Relaxed surfaces of WO3 (Pna21)

Miller indices refer to the conventional cell with roughly a = 7.7 Å, b = 7.4 Å, c = 12.8 Å. A slab's termination, or an adsorbate's site, needn't be the most stable one. Unless it was free, the lattice is the bulk crystal's, which may come from another functional.

A (100) slab with H2O added as an adsorbate (2 H, 37 O and 12 W atoms), relaxed in r2SCAN+U with the first 21 atoms held:
51
Lattice="7.3832 0 0 0 12.7423 0 0 0 22.5365" pbc="T T F"
O 1.859 0 5.902
O 7.357 3.219 5.923
O 3.687 9.497 5.922
W 1.87 0.007 7.584
W 7.317 3.163 7.603
W 3.706 9.536 7.603
O 0.519 1.381 7.876
O 3.154 1.423 7.884
O 5.461 2.776 7.892
O 1.853 3.644 7.944
O 6.789 5.056 7.9
O 4.277 7.676 7.898
O 1.816 9.097 7.936
O 5.593 9.957 7.897
O 0.537 11.328 7.89
O 3.169 11.35 7.876
O 4.212 5.006 8.048
O 6.858 7.74 8.047
W 3.627 3.213 8.363
W 5.556 6.378 8.395
W 0.025 9.58 8.359
O 1.947 12.679 9.897
O 0.082 3.191 10.012
O 3.738 9.411 9.965
O 3.557 3.148 10.085
O 5.515 6.428 10.108
O 0.03 9.638 10.08
W 1.986 12.665 11.615
W 3.727 9.433 11.685
O 5.496 2.574 11.818
W 7.299 2.99 11.757
O 0.584 1.282 11.915
O 6.847 4.97 11.881
O 3.254 11.341 11.972
O 3.109 1.316 12.118
O 4.274 4.947 12.084
O 6.931 7.765 12.138
O 1.939 9.14 12.133
O 5.539 9.997 12.131
O 0.655 11.421 12.141
O 4.279 7.742 12.164
O 1.844 3.704 12.269
W 3.791 3.184 12.36
W 5.715 6.316 12.374
W 0.004 9.608 12.435
H 1.556 3.95 13.175
O 7.294 3.221 13.726
O 3.93 3.127 14.041
O 5.74 6.181 14.063
O 0.022 9.617 14.117
H 6.739 3.839 14.216

A (100) slab with H2O added as an adsorbate (2 H, 37 O and 12 W atoms), relaxed in r2SCAN+U with the first 21 atoms held:
51
Lattice="7.3832 0 0 0 12.7423 0 0 0 22.5365" pbc="T T F"
O 1.859 0 5.902
O 7.357 3.219 5.923
O 3.687 9.497 5.922
W 1.87 0.007 7.584
W 7.317 3.163 7.603
W 3.706 9.536 7.603
O 0.519 1.381 7.876
O 3.154 1.423 7.884
O 5.461 2.776 7.892
O 1.853 3.644 7.944
O 6.789 5.056 7.9
O 4.277 7.676 7.898
O 1.816 9.097 7.936
O 5.593 9.957 7.897
O 0.537 11.328 7.89
O 3.169 11.35 7.876
O 4.212 5.006 8.048
O 6.858 7.74 8.047
W 3.627 3.213 8.363
W 5.556 6.378 8.395
W 0.025 9.58 8.359
O 1.899 12.729 9.905
O 0 3.213 9.983
O 3.714 9.458 9.959
O 3.609 3.142 10.083
O 5.539 6.395 10.112
O 0.023 9.639 10.079
W 1.905 12.735 11.624
W 7.311 3.122 11.71
W 3.696 9.509 11.678
O 0.532 1.332 11.921
O 5.51 2.721 11.968
O 6.849 4.979 12.047
O 3.199 11.367 11.969
O 3.101 1.32 12.136
O 4.213 5.01 12.11
O 6.879 7.775 12.148
O 1.908 9.152 12.129
O 5.514 10.022 12.122
O 0.618 11.435 12.149
O 1.786 3.599 12.183
O 4.248 7.783 12.157
W 3.63 3.247 12.39
W 5.612 6.366 12.419
W 7.371 9.613 12.434
O 7.166 3.088 14.057
O 3.806 3.174 14.077
O 5.619 6.292 14.109
O 7.381 9.624 14.118
H 6.246 3.13 14.356
H 0.243 3.817 14.488

A (100) slab with H2O added as an adsorbate (2 H, 37 O and 12 W atoms), relaxed in r2SCAN+U with the first 21 atoms held:
51
Lattice="7.3832 0 0 0 12.7423 0 0 0 22.5365" pbc="T T F"
O 1.859 0 5.902
O 7.357 3.219 5.923
O 3.687 9.497 5.922
W 1.87 0.007 7.584
W 7.317 3.163 7.603
W 3.706 9.536 7.603
O 0.519 1.381 7.876
O 3.154 1.423 7.884
O 5.461 2.776 7.892
O 1.853 3.644 7.944
O 6.789 5.056 7.9
O 4.277 7.676 7.898
O 1.816 9.097 7.936
O 5.593 9.957 7.897
O 0.537 11.328 7.89
O 3.169 11.35 7.876
O 4.212 5.006 8.048
O 6.858 7.74 8.047
W 3.627 3.213 8.363
W 5.556 6.378 8.395
W 0.025 9.58 8.359
O 1.854 0.001 9.948
O 7.319 3.246 9.93
O 3.707 9.422 9.94
O 3.646 3.176 10.084
O 5.554 6.369 10.115
O 0.017 9.626 10.08
W 7.32 3.145 11.648
W 3.688 9.481 11.659
W 1.928 12.73 11.674
O 0.525 1.397 11.948
O 3.201 11.359 11.907
O 3.149 1.366 12.008
O 5.553 2.753 12.081
O 1.778 3.625 12.121
O 4.248 7.768 12.139
O 1.904 9.157 12.126
O 5.497 10.015 12.109
O 0.579 11.43 12.086
O 4.233 5.01 12.191
O 6.875 4.962 12.16
O 6.882 7.779 12.152
W 3.619 3.245 12.397
W 7.356 9.628 12.413
W 5.627 6.369 12.465
O 1.967 0.053 14.011
O 3.615 3.064 14.083
O 5.605 6.391 14.149
O 7.376 9.687 14.1
H 2.298 0.876 14.395
H 1.168 12.537 14.482

A (100) slab with NH3 added as an adsorbate (3 H, 1 N, 36 O and 12 W atoms), relaxed in r2SCAN+U with the first 21 atoms held:
52
Lattice="7.3832 0 0 0 12.7423 0 0 0 22.5365" pbc="T T F"
O 1.859 0 5.902
O 7.357 3.219 5.923
O 3.687 9.497 5.922
W 1.87 0.007 7.584
W 7.317 3.163 7.603
W 3.706 9.536 7.603
O 0.519 1.381 7.876
O 3.154 1.423 7.884
O 5.461 2.776 7.892
O 1.853 3.644 7.944
O 6.789 5.056 7.9
O 4.277 7.676 7.898
O 1.816 9.097 7.936
O 5.593 9.957 7.897
O 0.537 11.328 7.89
O 3.169 11.35 7.876
O 4.212 5.006 8.048
O 6.858 7.74 8.047
W 3.627 3.213 8.363
W 5.556 6.378 8.395
W 0.025 9.58 8.359
O 1.883 0 9.903
O 7.326 3.195 9.977
O 3.72 9.465 9.96
O 3.634 3.136 10.081
O 5.535 6.399 10.113
O 0.025 9.64 10.08
W 1.892 0.007 11.622
W 7.296 3.14 11.718
W 3.709 9.53 11.679
O 0.523 1.336 11.948
O 5.494 2.733 12.03
O 6.841 4.989 12.043
O 3.192 11.376 11.965
O 3.093 1.323 12.137
O 1.793 3.617 12.061
O 4.211 5.026 12.122
O 6.877 7.782 12.146
O 1.91 9.16 12.137
O 5.517 10.031 12.115
O 4.246 7.795 12.167
O 0.614 11.441 12.155
W 3.612 3.26 12.379
W 5.599 6.378 12.421
W 0.005 9.61 12.433
N 7.31 3.131 14.078
O 3.63 3.199 14.076
O 5.622 6.296 14.112
O 7.382 9.627 14.117
H 6.96 2.253 14.444
H 6.71 3.868 14.443
H 0.859 3.28 14.453

A (100) slab with NH3 added as an adsorbate (3 H, 1 N, 36 O and 12 W atoms), relaxed in r2SCAN+U with the first 21 atoms held:
52
Lattice="7.3832 0 0 0 12.7423 0 0 0 22.5365" pbc="T T F"
O 1.859 0 5.902
O 7.357 3.219 5.923
O 3.687 9.497 5.922
W 1.87 0.007 7.584
W 7.317 3.163 7.603
W 3.706 9.536 7.603
O 0.519 1.381 7.876
O 3.154 1.423 7.884
O 5.461 2.776 7.892
O 1.853 3.644 7.944
O 6.789 5.056 7.9
O 4.277 7.676 7.898
O 1.816 9.097 7.936
O 5.593 9.957 7.897
O 0.537 11.328 7.89
O 3.169 11.35 7.876
O 4.212 5.006 8.048
O 6.858 7.74 8.047
W 3.627 3.213 8.363
W 5.556 6.378 8.395
W 0.025 9.58 8.359
O 1.862 12.738 9.903
O 7.334 3.199 9.982
O 3.728 9.475 9.961
O 3.637 3.135 10.081
O 5.53 6.399 10.113
O 0.027 9.636 10.08
W 1.859 0.01 11.622
W 7.307 3.17 11.723
W 3.723 9.554 11.679
O 0.522 1.336 11.955
O 5.503 2.729 12.037
O 6.835 4.991 12.037
O 3.184 11.371 11.967
O 3.095 1.309 12.131
O 1.801 3.608 12.062
O 4.209 5.01 12.126
O 6.87 7.769 12.145
O 1.913 9.149 12.143
O 5.521 10.02 12.109
O 4.238 7.793 12.176
O 0.61 11.429 12.151
W 3.627 3.227 12.381
W 5.561 6.381 12.423
W 0.027 9.579 12.432
O 3.638 3.17 14.078
N 7.325 3.151 14.085
O 5.609 6.293 14.113
O 0.006 9.608 14.117
H 6.835 3.965 14.448
H 6.859 2.331 14.456
H 0.887 3.174 14.457

A (100) slab with NH3 added as an adsorbate (3 H, 1 N, 36 O and 12 W atoms), relaxed in r2SCAN+U with the first 21 atoms held:
52
Lattice="7.3832 0 0 0 12.7423 0 0 0 22.5365" pbc="T T F"
O 1.859 0 5.902
O 7.357 3.219 5.923
O 3.687 9.497 5.922
W 1.87 0.007 7.584
W 7.317 3.163 7.603
W 3.706 9.536 7.603
O 0.519 1.381 7.876
O 3.154 1.423 7.884
O 5.461 2.776 7.892
O 1.853 3.644 7.944
O 6.789 5.056 7.9
O 4.277 7.676 7.898
O 1.816 9.097 7.936
O 5.593 9.957 7.897
O 0.537 11.328 7.89
O 3.169 11.35 7.876
O 4.212 5.006 8.048
O 6.858 7.74 8.047
W 3.627 3.213 8.363
W 5.556 6.378 8.395
W 0.025 9.58 8.359
O 7.328 3.25 9.931
O 3.699 9.446 9.943
O 1.873 -0.001 9.958
O 3.648 3.179 10.083
O 5.555 6.37 10.115
O 0.01 9.614 10.079
W 7.328 3.153 11.648
W 3.678 9.478 11.663
W 1.931 12.737 11.695
O 0.531 1.402 11.959
O 3.163 1.372 12.004
O 0.557 11.418 12.032
O 3.193 11.357 11.974
O 5.565 2.757 12.078
O 1.784 3.628 12.128
O 4.238 7.768 12.132
O 1.895 9.152 12.123
O 5.484 10.017 12.118
O 4.239 5.013 12.175
O 6.882 4.968 12.16
O 6.872 7.783 12.151
W 3.626 3.247 12.394
W 7.347 9.641 12.402
W 5.628 6.371 12.46
N 1.821 0.058 14.056
O 3.64 3.082 14.081
O 5.597 6.392 14.145
O 0.006 9.714 14.092
H 0.857 0.168 14.348
H 2.356 0.836 14.434
H 2.164 11.947 14.483

A (100) slab (36 O and 12 W atoms), relaxed in r2SCAN+U with the first 21 atoms held:
48
Lattice="7.3832 0 0 0 12.7423 0 0 0 22.5365" pbc="T T F"
O 1.859 0 5.902
O 7.357 3.219 5.923
O 3.687 9.497 5.922
W 1.87 0.007 7.584
W 7.317 3.163 7.603
W 3.706 9.536 7.603
O 0.519 1.381 7.876
O 3.154 1.423 7.884
O 5.461 2.776 7.892
O 1.853 3.644 7.944
O 6.789 5.056 7.9
O 4.277 7.676 7.898
O 1.816 9.097 7.936
O 5.593 9.957 7.897
O 0.537 11.328 7.89
O 3.169 11.35 7.876
O 4.212 5.006 8.048
O 6.858 7.74 8.047
W 3.627 3.213 8.363
W 5.556 6.378 8.395
W 0.025 9.58 8.359
O 1.855 0.005 9.917
O 7.329 3.245 9.955
O 3.719 9.481 9.955
O 3.634 3.138 10.082
O 5.548 6.372 10.113
O 0.025 9.638 10.079
W 1.863 0.002 11.636
W 7.32 3.169 11.673
W 3.714 9.541 11.674
O 0.513 1.365 11.959
O 3.179 11.38 11.958
O 3.09 1.322 12.146
O 5.543 2.734 12.095
O 4.211 4.998 12.15
O 6.846 4.955 12.146
O 4.233 7.785 12.137
O 6.865 7.767 12.145
O 1.906 9.16 12.137
O 5.509 10.019 12.109
O 1.764 3.596 12.151
O 0.601 11.44 12.151
W 3.631 3.216 12.435
W 0.01 9.579 12.434
W 5.56 6.374 12.451
O 3.671 3.164 14.115
O 5.551 6.378 14.133
O 7.379 9.609 14.114
